Relaxed surfaces of Ga2SiSe (Pna21)

Miller indices refer to the conventional cell with roughly a = 7.0 Å, b = 8.0 Å, c = 6.7 Å. A slab's termination, or an adsorbate's site, needn't be the most stable one. Unless it was free, the lattice is the bulk crystal's, which may come from another functional.

A (110) slab (16 Ga, 8 Se and 8 Si atoms), relaxed in r2SCAN with the first 14 atoms held:
32
Lattice="6.631 0 0 0 10.6222 0 0 0 23.6358" pbc="T T F"
Ga 5.884 2.006 9.938
Se 3.317 1.954 10.034
Se 0.002 8.019 10.899
Ga 2.568 8.12 10.86
Ga 5.884 5.634 11.405
Se 3.317 5.736 11.366
Se 0.002 1.178 12.231
Ga 2.568 1.127 12.327
Si 3.308 9.505 12.642
Ga 5.699 9.489 12.781
Ga 2.384 4.875 13.581
Si 6.624 5.015 13.584
Si 3.308 2.702 13.942
Ga 5.699 2.842 13.945
Se 6.595 7.266 7.035
Si 3.235 4.782 7.09
Ga 2.35 6.932 7.532
Ga 5.376 5.31 7.919
Si 6.475 0.641 8.068
Ga 5.724 9.046 8.545
Ga 2.013 0.132 8.698
Si 3.324 8.774 8.672
Ga 2.375 4.259 9.255
Si 0 4.244 9.647
Ga 2.428 8.724 14.704
Ga 5.553 6.638 14.862
Si 0.024 8.723 14.908
Se 3.229 6.468 15.404
Ga 2.24 1.584 15.68
Ga 5.535 10.426 16.022
Se 6.548 1.976 16.29
Se 3.222 10.263 16.732

A (100) slab (16 Ga, 8 Se and 8 Si atoms), relaxed in r2SCAN:
32
Lattice="6.631 0 0 0 8.0082 0 0 0 25.6571" pbc="T T F"
Si 3.173 2.951 6.555
Se 3.334 7.022 6.981
Ga 5.322 3.124 7.435
Ga 5.597 6.87 7.646
Ga 2.538 4.807 7.972
Ga 2.727 1.215 8.147
Se 0.011 1.017 8.156
Si 0.107 4.893 8.204
Si 3.333 1.024 10.447
Se 3.368 5.019 10.48
Ga 5.932 5.124 10.487
Ga 5.72 0.914 10.594
Ga 2.433 7.13 11.572
Ga 2.632 2.915 11.698
Se 0.056 3.008 11.673
Si 0.04 7.035 11.703
Si 3.356 3.031 13.954
Ga 5.948 6.919 13.959
Se 3.371 7.012 13.984
Ga 5.749 3.126 14.085
Ga 2.404 4.919 15.063
Se 0.053 1.015 15.177
Ga 2.617 1.12 15.17
Si 0.017 5.028 15.211
Si 3.422 0.889 17.453
Se 3.327 5.022 17.501
Ga 6.042 5.219 17.51
Ga 5.854 0.802 17.685
Ga 2.281 2.866 18.011
Ga 2.007 7.128 18.222
Se 0.018 3.018 18.677
Si 6.489 6.955 19.102

A (110) slab (32 Ga, 16 Se and 16 Si atoms), relaxed in r2SCAN with the first 24 atoms held:
64
Lattice="10.6222 0 0 0 13.262 0 0 0 24.5006" pbc="T T F"
Ga 8.85 4.247 10.854
Ga 8.85 10.878 10.854
Si 8.834 0.007 10.993
Si 8.834 6.638 10.993
Ga 6.59 0.747 11.309
Ga 6.59 7.378 11.309
Se 6.539 3.314 11.405
Se 6.539 9.945 11.405
Ga 2.083 4.063 12.231
Ga 2.083 10.694 12.231
Se 1.981 6.629 12.269
Se 1.981 13.26 12.269
Se 10.321 3.314 12.737
Se 10.321 9.945 12.737
Ga 10.219 0.747 12.775
Ga 10.219 7.378 12.775
Se 5.763 6.629 13.602
Se 5.763 13.26 13.602
Ga 5.711 4.063 13.698
Ga 5.711 10.694 13.698
Si 3.468 3.322 14.013
Si 3.468 9.953 14.013
Ga 3.451 0.932 14.152
Ga 3.451 7.563 14.152
Se 8.176 -0.001 6.904
Se 5.886 9.867 7.434
Ga 7.959 10.99 7.627
Se 7.088 3.455 7.806
Ga 6.41 1.145 8.113
Ga 6.848 7.528 8.118
Se 1.247 0.053 8.223
Se 1.033 6.697 8.194
Ga 0.827 4.347 8.629
Si 9.312 3.186 8.73
Si 9.665 9.921 8.771
Ga 1.143 10.98 8.813
Ga 9.625 0.816 8.896
Ga 9.365 7.558 8.871
Si 5.024 6.712 9.545
Ga 5.002 10.846 9.599
Si 4.97 0.025 9.654
Ga 4.912 4.356 9.765
Si 2.643 3.37 9.935
Ga 2.751 7.522 9.946
Ga 2.758 0.967 10.012
Si 2.823 9.938 10.029
Ga 9.562 4.328 14.982
Si 9.521 6.728 14.972
Si 9.696 13.189 14.995
Ga 7.569 0.917 15.077
Ga 9.341 10.792 15.056
Si 7.375 3.293 15.245
Ga 7.406 7.824 15.392
Si 7.097 10.197 15.592
Ga 2.428 4.628 15.72
Ga 2.401 11.185 15.74
Ga 0.872 1.001 16.125
Ga 0.789 7.597 16.104
Si 3.027 0.106 16.39
Si 2.974 6.792 16.401
Se 0.488 3.385 16.643
Se 0.459 9.981 16.646
Ga 6.884 4.882 16.853
Se 6.655 6.905 17.684

A (010) slab (16 Ga, 8 Se and 8 Si atoms), relaxed in r2SCAN:
32
Lattice="6.631 0 0 0 6.9786 0 0 0 28.185" pbc="T T F"
Si 3.212 3.069 6.671
Se 0.066 0.628 7.133
Ga 5.356 2.618 7.54
Ga 2.497 1 7.557
Ga 2.623 4.108 8.776
Se 0.03 4.106 9.06
Si 3.349 6.373 9.084
Ga 5.741 6.506 9.195
Ga 2.424 0.532 10.99
Si 0.031 0.63 11.099
Se 3.341 2.942 11.05
Ga 5.898 2.88 11.23
Ga 5.92 6.373 12.988
Si 0.032 4.12 13.119
Se 3.357 6.399 13.079
Ga 2.426 4.007 13.179
Ga 5.741 2.971 15.006
Se 0.041 0.58 15.106
Si 3.348 2.858 15.066
Ga 2.604 0.606 15.197
Ga 2.583 4.099 16.955
Se 0.026 4.036 17.135
Si 3.346 6.349 17.086
Ga 5.739 6.447 17.195
Ga 2.426 0.472 18.99
Si 0.033 0.606 19.101
Se 3.345 2.873 19.125
Ga 5.938 2.871 19.409
Ga 2.04 4.36 20.645
Ga 5.813 5.979 20.628
Se 3.381 6.35 21.052
Si 6.528 3.909 21.514

A (210) slab (32 Ga, 16 Se and 16 Si atoms), relaxed in r2SCAN with the first 24 atoms held:
64
Lattice="6.631 0 0 0 17.4707 0 0 0 26.2812" pbc="T T F"
Si 3.308 13.574 10.978
Ga 5.699 13.517 11.106
Se 0.002 15.887 11.277
Ga 2.568 15.809 11.353
Ga 5.884 2.914 11.831
Se 3.317 3.022 11.825
Se 0.002 5.34 12.066
Ga 2.568 5.449 12.061
Ga 5.884 10.025 12.539
Se 3.317 9.947 12.614
Ga 2.384 12.317 12.786
Si 6.624 12.259 12.914
Si 3.308 16.825 13.368
Ga 5.699 16.957 13.413
Ga 2.384 1.534 13.678
Si 6.624 1.667 13.723
Si 3.308 6.233 14.177
Ga 5.699 6.175 14.304
Se 0.002 8.545 14.476
Ga 2.568 8.467 14.552
Ga 5.884 13.043 15.03
Se 3.317 13.152 15.024
Se 0.002 15.469 15.265
Ga 2.568 15.578 15.26
Si 3.084 13.775 6.642
Si 6.46 16.607 7.004
Ga 5.166 14.671 7.285
Si 3.214 3.338 7.413
Ga 1.941 15.687 7.483
Se 6.599 5.719 8.107
Ga 5.356 3.561 8.36
Ga 2.371 5.255 8.473
Se 3.298 10.381 8.603
Se 6.568 12.723 8.845
Ga 2.627 12.861 8.797
Ga 5.585 10.563 9.246
Ga 5.789 17.341 9.171
Ga 2.315 2.142 9.289
Se 3.208 17.224 9.372
Si 6.58 2.064 9.723
Si 3.287 6.687 10.143
Ga 5.675 6.771 10.108
Ga 2.423 8.901 10.388
Si 0.025 8.919 10.539
Ga 5.886 2.547 15.781
Se 3.302 2.634 15.949
Ga 2.387 5.002 15.998
Si 6.629 4.809 16.096
Si 3.323 9.627 16.54
Ga 5.727 9.636 16.608
Ga 2.379 11.795 16.947
Si 6.62 11.822 16.974
Ga 2.229 0.833 17.24
Si 3.383 16.285 17.444
Ga 5.802 16.263 17.638
Ga 5.579 6.126 17.698
Se 6.581 1.244 17.794
Ga 2.289 8.016 17.869
Se 3.25 5.842 18.337
Se 6.579 8.149 18.555
Ga 5.695 13.199 18.66
Ga 2.042 14.863 18.793
Se 3.294 12.735 19.034
Si 6.516 15.165 19.668

A (120) slab (24 Ga, 12 Se and 12 Si atoms), relaxed in r2SCAN:
48
Lattice="6.631 0 0 0 16.0914 0 0 0 22.2946" pbc="T T F"
Si 6.453 0.144 6.637
Si 6.539 12.058 6.628
Se 0.026 4.038 7.072
Se 0.026 8.005 7.085
Ga 2.056 11.972 7.501
Ga 1.956 16.068 7.537
Ga 2.351 8.077 7.657
Ga 6.03 14.11 7.739
Ga 2.286 4.118 7.751
Ga 5.823 10.229 8.016
Si 3.404 10.109 8.166
Se 3.337 14.133 8.161
Ga 6.097 1.855 8.299
Se 3.363 1.986 8.278
Si 3.449 6.068 8.323
Ga 5.863 6.051 8.442
Se 0.055 14.091 10.432
Se 0.082 10.074 10.498
Ga 2.662 10.122 10.466
Si 0.043 2.07 10.613
Ga 2.48 6.056 10.569
Ga 2.587 14.091 10.646
Ga 2.443 1.993 10.75
Si 0.08 6.09 10.668
Ga 5.759 0.074 11.545
Ga 5.903 4.068 11.648
Si 3.396 12.069 11.627
Ga 5.796 12.103 11.726
Si 3.359 16.089 11.682
Ga 5.977 8.037 11.828
Se 3.398 8.085 11.796
Se 3.371 4.068 11.862
Ga 2.548 12.108 13.853
Se 0.047 0.081 14.016
Ga 2.781 0.213 13.995
Si 0.133 12.091 13.971
Se 0.021 4.026 14.133
Si 0.089 8.05 14.128
Ga 2.507 7.93 14.278
Ga 5.602 14.041 14.544
Ga 2.715 4.049 14.555
Ga 5.666 10.082 14.637
Ga 5.271 2.091 14.757
Ga 5.371 6.187 14.794
Se 3.341 10.154 15.21
Se 3.341 14.121 15.223
Si 3.138 1.923 15.657
Si 3.224 6.101 15.667

A (110) slab (32 Ga, 16 Se and 16 Si atoms), relaxed in r2SCAN:
64
Lattice="6.631 0 0 0 21.2445 0 0 0 25.0065" pbc="T T F"
Se 0.012 18.688 7.017
Se 3.346 16.42 7.433
Ga 2.323 18.589 7.74
Ga 5.685 16.739 8.062
Se 0.001 1.222 8.286
Se 0.036 11.782 8.329
Si 3.279 9.281 8.411
Ga 2.439 11.434 8.773
Ga 2.313 1.17 8.906
Si 3.426 20.309 8.852
Ga 5.835 20.269 9.005
Ga 5.421 9.786 9.245
Si 6.542 5.147 9.258
Ga 2.49 15.47 9.681
Si 0.085 15.527 9.773
Ga 5.824 2.993 10.009
Si 3.376 13.271 9.966
Ga 5.765 13.323 9.988
Si 3.401 2.871 10.056
Ga 2.074 4.861 10.089
Ga 2.405 8.814 10.614
Si 0.026 8.751 10.979
Ga 2.477 19.531 10.962
Ga 5.882 6.472 11.136
Si 0.081 19.475 11.073
Ga 5.996 17.223 11.341
Se 3.417 17.174 11.403
Se 3.302 6.568 11.458
Ga 2.59 2.173 12.227
Se 0.093 12.548 12.235
Ga 2.679 12.623 12.179
Se 0.033 2.026 12.295
Se 3.349 10.276 12.711
Ga 5.906 10.129 12.78
Ga 5.995 20.924 12.828
Se 3.408 20.998 12.771
Se 6.617 5.734 13.549
Se 0.102 16.372 13.603
Ga 2.681 16.323 13.665
Ga 2.567 5.829 13.87
Si 3.397 14.071 13.934
Si 3.341 3.55 14.028
Ga 5.792 14.015 14.045
Ga 5.721 3.488 14.392
Ga 5.389 7.441 14.918
Ga 2.509 9.309 14.997
Si 0.086 9.43 14.951
Ga 2.449 20.223 15.019
Si 0.061 20.275 15.041
Si 3.401 18.019 15.234
Ga 5.805 18.076 15.326
Si 3.227 7.155 15.748
Ga 2.106 2.516 15.761
Ga 2.519 13.277 16.001
Ga 5.629 11.132 16.101
Ga 5.754 0.867 16.233
Si 0.111 13.237 16.155
Si 6.595 3.021 16.595
Se 3.351 0.52 16.678
Se 3.317 11.08 16.721
Ga 2.37 16.807 16.944
Ga 5.639 14.957 17.266
Se 0.03 17.126 17.574
Se 3.327 14.858 17.989

A (210) slab (64 Ga, 32 Se and 32 Si atoms), relaxed in r2SCAN:
128
Lattice="6.631 0 0 0 34.9414 0 0 0 27.0903" pbc="T T F"
Si 3.158 31.185 6.594
Si 6.507 34.008 6.898
Si 3.256 3.38 7.309
Ga 5.246 32.052 7.255
Ga 1.998 33.103 7.376
Si 3.285 20.793 7.467
Se 0.01 5.756 8.064
Se 0.065 23.202 8.105
Ga 5.392 3.565 8.275
Ga 2.412 5.279 8.38
Ga 5.434 21.103 8.358
Ga 2.472 22.765 8.497
Se 3.333 10.388 8.576
Se 3.377 27.832 8.59
Se 0.01 12.686 8.838
Se 6.628 30.18 8.818
Ga 2.695 30.304 8.764
Ga 5.837 34.791 9.042
Ga 2.356 2.143 9.173
Ga 5.666 28.009 9.228
Se 3.258 34.72 9.241
Ga 5.672 10.508 9.269
Se 3.334 17.218 9.376
Ga 2.34 12.393 9.485
Ga 2.55 19.692 9.471
Si 6.622 2.053 9.605
Si 0.138 19.679 9.73
Ga 5.609 17.67 9.931
Si 3.356 6.655 10.09
Ga 5.745 6.703 10.118
Si 3.386 24.187 10.148
Ga 5.776 24.23 10.16
Ga 2.518 26.4 10.426
Ga 2.475 8.841 10.468
Si 0.12 26.389 10.543
Si 0.07 8.867 10.575
Si 3.356 31.086 10.925
Si 3.389 13.708 11.098
Ga 5.745 31.017 11.091
Ga 5.783 13.53 11.166
Ga 2.601 33.331 11.236
Se 0.042 33.372 11.169
Se 0.05 15.878 11.277
Ga 2.632 15.971 11.399
Ga 5.901 2.805 11.742
Se 3.345 3.002 11.709
Se 3.397 20.496 11.845
Ga 5.96 20.395 11.922
Se 0.071 5.283 12.022
Ga 2.643 5.384 12.003
Se 0.083 22.799 12.087
Ga 2.664 22.942 12.068
Se 3.397 9.97 12.619
Ga 5.979 10.029 12.572
Se 3.406 27.433 12.612
Ga 5.987 27.478 12.557
Ga 2.451 29.829 12.736
Ga 2.462 12.367 12.897
Si 0.06 29.734 12.887
Si 0.066 12.269 12.977
Si 3.389 34.284 13.28
Ga 5.789 34.339 13.319
Ga 2.439 1.516 13.51
Si 3.358 16.889 13.451
Si 0.042 1.602 13.639
Ga 5.755 16.976 13.581
Si 0.074 19.149 13.81
Ga 2.473 19.094 13.771
Si 3.382 6.223 14.114
Ga 5.777 6.125 14.194
Si 3.376 23.699 14.203
Ga 5.766 23.604 14.355
Se 0.081 8.522 14.472
Ga 2.664 8.463 14.519
Se 0.09 26 14.479
Ga 2.672 25.955 14.533
Ga 5.98 30.491 15.022
Se 3.398 30.634 15.004
Ga 5.958 13.108 15.087
Se 3.386 13.209 15.069
Se 0.081 32.937 15.245
Ga 2.644 33.038 15.169
Ga 2.586 15.687 15.348
Se 0.029 15.49 15.381
Ga 5.948 2.521 15.691
Se 3.365 2.614 15.814
Ga 2.467 4.962 15.924
Se 3.358 20.061 15.921
Ga 5.916 20.103 15.854
Si 0.073 4.784 15.992
Ga 2.43 22.416 15.999
Si 0.041 22.347 16.166
Si 3.385 9.625 16.516
Si 3.435 27.045 16.548
Ga 5.79 9.651 16.622
Ga 5.834 27.033 16.664
Si 0.07 29.246 16.943
Ga 2.46 29.204 16.931
Si 0.04 11.837 17.001
Ga 2.429 11.789 16.972
Ga 2.293 0.822 17.159
Si 3.453 33.754 17.36
Si 3.306 16.438 17.485
Ga 5.655 6.099 17.605
Ga 5.866 33.742 17.62
Se 0.019 1.274 17.715
Ga 2.356 7.984 17.821
Se 6.573 18.713 17.85
Ga 5.671 16.349 17.917
Ga 2.351 25.425 17.862
Ga 2.521 18.642 18.048
Se 3.325 5.806 18.252
Ga 6.01 23.129 18.326
Se 3.313 23.254 18.272
Se 0.017 8.104 18.514
Se 0.062 25.601 18.501
Ga 5.787 30.668 18.594
Ga 5.728 13.213 18.71
Ga 2.119 32.33 18.732
Ga 2.076 14.927 18.815
Se 3.326 12.736 19.027
Se 3.381 30.231 18.985
Si 6.6 32.64 19.623
Ga 5.314 20.33 19.714
Si 6.572 15.112 19.781
Ga 1.93 21.381 19.835
Si 3.192 19.425 20.192
Si 6.474 22.248 20.497
